Relaxed structures: Fm-3m Ag(100) on P63/mmc CuScO2(10-10)

9 cells of Ag(100) on 2 of CuScO2(10-10), with [01-3] along [1-210]; the film is strained by +1.6% and −4.1% in the plane and +1.9% along its normal. The learned potential PET-MAD placed the film on the substrate, for up to three pairs of terminations. DFT then relaxed up to 6 Å on each side of the interface, with the rest of the substrate held and the rest of the film rigid, and the same atoms of each slab alone.

The interface (Ag54Cu28O56Sc28), relaxed in r2SCAN+rVV10:
166
Lattice="-6.4243 0 0 -3.2121 -11.3781 0 0 0 44.8" pbc="T T F"
O -8.03 -10.354 7.047
O -4.818 -10.354 7.047
Cu -8.031 -8.539 7.088
Cu -4.819 -8.539 7.088
O -8.039 -6.723 7.056
O -4.827 -6.723 7.056
Sc -6.425 -11.173 7.921
Sc -3.213 -11.173 7.921
Sc -6.433 -5.898 7.923
Sc -3.221 -5.898 7.923
O -4.818 -4.671 8.777
O -1.606 -4.671 8.777
O -4.815 -1.02 8.778
O -1.603 -1.02 8.778
Cu -4.816 -2.846 8.919
Cu -1.604 -2.846 8.919
O -6.423 -10.36 9.783
O -3.211 -10.36 9.783
Cu -6.425 -8.534 9.786
Cu -3.212 -8.534 9.786
O -6.427 -6.707 9.785
O -3.215 -6.707 9.785
Sc -4.821 -5.634 10.656
Sc -1.608 -5.634 10.656
Sc -4.818 -0.054 10.655
Sc -1.606 -0.054 10.655
O -6.426 -4.66 11.592
O -3.213 -4.66 11.592
Cu -6.424 -2.844 11.562
Cu -3.212 -2.844 11.562
O -6.423 -1.028 11.592
O -3.211 -1.028 11.592
O -8.03 -10.358 12.494
O -4.818 -10.358 12.494
Cu -8.03 -8.534 12.494
Cu -4.818 -8.534 12.494
O -8.03 -6.709 12.494
O -4.818 -6.709 12.494
Sc -6.424 -5.689 13.421
Sc -3.212 -5.689 13.421
Sc -3.212 0 13.421
Sc 0 0 13.421
O -4.818 -4.669 14.348
O -1.606 -4.669 14.348
Cu -4.818 -2.845 14.348
Cu -1.606 -2.845 14.348
O -4.818 -1.02 14.348
O -1.606 -1.02 14.348
O -6.424 -10.358 15.276
O -3.212 -10.358 15.276
Cu -6.424 -8.534 15.276
Cu -3.212 -8.534 15.276
O -6.424 -6.709 15.276
O -3.212 -6.709 15.276
Sc -4.818 -5.689 16.203
Sc -1.606 -5.689 16.203
Sc -4.818 0 16.203
Sc -1.606 0 16.203
O -6.424 -4.669 17.13
O -3.212 -4.669 17.13
Cu -6.424 -2.845 17.13
Cu -3.212 -2.845 17.13
O -6.424 -1.02 17.13
O -3.212 -1.02 17.13
O -8.03 -10.358 18.057
O -4.818 -10.358 18.057
Cu -8.03 -8.534 18.057
Cu -4.818 -8.534 18.057
O -8.03 -6.709 18.057
O -4.818 -6.709 18.057
Sc -6.424 -5.689 18.985
Sc -3.212 -5.689 18.985
Sc -3.212 0 18.985
Sc 0 0 18.985
O -4.818 -4.669 19.912
O -1.606 -4.669 19.912
Cu -4.818 -2.845 19.912
Cu -1.606 -2.845 19.912
O -4.818 -1.02 19.912
O -1.606 -1.02 19.912
O -6.429 -10.354 20.825
O -3.214 -10.354 20.825
Cu -6.417 -8.534 20.828
Cu -3.218 -8.535 20.829
O -6.418 -6.715 20.822
O -3.21 -6.715 20.823
Sc -8.033 -11.357 21.754
Sc -4.826 -11.355 21.751
Sc -8.025 -5.72 21.751
Sc -4.812 -5.71 21.752
O -6.421 -4.676 22.666
O -3.2 -4.683 22.672
Cu -6.442 -2.847 22.683
Cu -3.194 -2.849 22.694
O -6.433 -1.017 22.661
O -3.216 -1.015 22.673
Cu -4.817 -8.537 23.543
O -8.042 -10.348 23.603
O -4.827 -10.346 23.597
Cu -8.033 -8.54 23.578
O -8.011 -6.731 23.598
O -4.815 -6.728 23.593
Sc -3.201 -5.671 24.502
Sc -6.412 -5.63 24.505
Sc -6.438 -0.059 24.493
Sc -3.217 -0.044 24.516
O -4.79 -4.66 25.248
O -4.831 -1.046 25.239
O -1.603 -4.668 25.27
Cu -4.822 -2.853 25.335
Cu -1.592 -2.852 25.25
O -1.62 -1.036 25.274
Ag -3.044 -8.282 27.207
Ag -6.971 -9.461 27.285
Ag -4.505 -10.712 27.399
Ag -5.512 -7.053 27.364
Ag -8.024 -5.828 27.422
Ag -4.108 -4.503 27.541
Ag -6.588 -3.165 27.535
Ag -2.716 -1.954 27.536
Ag -5.184 -0.566 27.504
Ag -6.44 -11.361 29.49
Ag -8.944 -10.097 29.462
Ag -5.011 -8.885 29.484
Ag -7.494 -7.641 29.463
Ag -3.563 -6.42 29.466
Ag -6.076 -5.142 29.501
Ag -2.143 -3.865 29.512
Ag -4.649 -2.551 29.53
Ag -0.728 -1.253 29.513
Ag -4.481 -10.773 31.59
Ag -6.979 -9.509 31.572
Ag -3.038 -8.256 31.568
Ag -5.527 -6.997 31.579
Ag -8.031 -5.739 31.586
Ag -4.107 -4.476 31.578
Ag -6.61 -3.2 31.582
Ag -2.688 -1.928 31.582
Ag -5.189 -0.652 31.583
Ag -8.931 -10.15 33.666
Ag -5.005 -8.886 33.666
Ag -7.503 -7.622 33.666
Ag -3.577 -6.358 33.666
Ag -6.076 -5.093 33.666
Ag -2.15 -3.829 33.666
Ag -4.648 -2.565 33.666
Ag -0.722 -1.301 33.666
Ag -3.22 -0.036 33.666
Ag -4.474 -10.783 35.75
Ag -6.972 -9.519 35.75
Ag -3.046 -8.255 35.75
Ag -5.545 -6.991 35.75
Ag -1.619 -5.726 35.75
Ag -4.117 -4.462 35.75
Ag -6.615 -3.198 35.75
Ag -2.689 -1.934 35.75
Ag -5.188 -0.669 35.75
Ag -8.935 -10.15 37.799
Ag -5.009 -8.886 37.799
Ag -7.507 -7.621 37.799
Ag -3.581 -6.357 37.799
Ag -6.08 -5.093 37.799
Ag -2.154 -3.829 37.799
Ag -4.652 -2.564 37.799
Ag -0.726 -1.3 37.799
Ag -3.224 -0.036 37.799

The strained slab of Fm-3m Ag(100) alone (Ag54), relaxed in r2SCAN+rVV10:
54
Lattice="-6.4243 0 0 -3.2121 -11.3781 0 0 0 24" pbc="T T F"
Ag -4.469 -10.787 6.825
Ag -6.967 -9.523 6.825
Ag -3.041 -8.259 6.825
Ag -5.54 -6.995 6.825
Ag -8.038 -5.73 6.825
Ag -4.112 -4.466 6.825
Ag -6.611 -3.202 6.825
Ag -2.684 -1.937 6.825
Ag -5.183 -0.673 6.825
Ag -8.931 -10.156 8.874
Ag -5.005 -8.892 8.874
Ag -7.503 -7.628 8.874
Ag -3.577 -6.364 8.874
Ag -6.075 -5.099 8.874
Ag -2.149 -3.835 8.874
Ag -4.648 -2.571 8.874
Ag -0.722 -1.306 8.874
Ag -3.22 -0.042 8.874
Ag -4.468 -10.789 10.959
Ag -6.966 -9.525 10.959
Ag -3.041 -8.261 10.959
Ag -5.539 -6.996 10.959
Ag -8.037 -5.732 10.959
Ag -4.111 -4.468 10.959
Ag -6.609 -3.204 10.959
Ag -2.684 -1.94 10.959
Ag -5.182 -0.675 10.959
Ag -8.927 -10.158 13.041
Ag -5.001 -8.893 13.041
Ag -7.5 -7.629 13.041
Ag -3.574 -6.365 13.041
Ag -6.072 -5.101 13.041
Ag -2.146 -3.837 13.041
Ag -4.644 -2.572 13.041
Ag -0.719 -1.308 13.041
Ag -3.217 -0.044 13.041
Ag -4.47 -10.791 15.126
Ag -6.969 -9.527 15.126
Ag -3.043 -8.262 15.126
Ag -5.541 -6.998 15.126
Ag -8.039 -5.734 15.126
Ag -4.114 -4.47 15.126
Ag -6.612 -3.205 15.126
Ag -2.686 -1.941 15.126
Ag -5.184 -0.677 15.126
Ag -8.931 -10.157 17.175
Ag -5.005 -8.893 17.175
Ag -7.504 -7.629 17.175
Ag -3.578 -6.365 17.175
Ag -6.076 -5.1 17.175
Ag -2.15 -3.836 17.175
Ag -4.649 -2.572 17.175
Ag -0.723 -1.308 17.175
Ag -3.221 -0.043 17.175
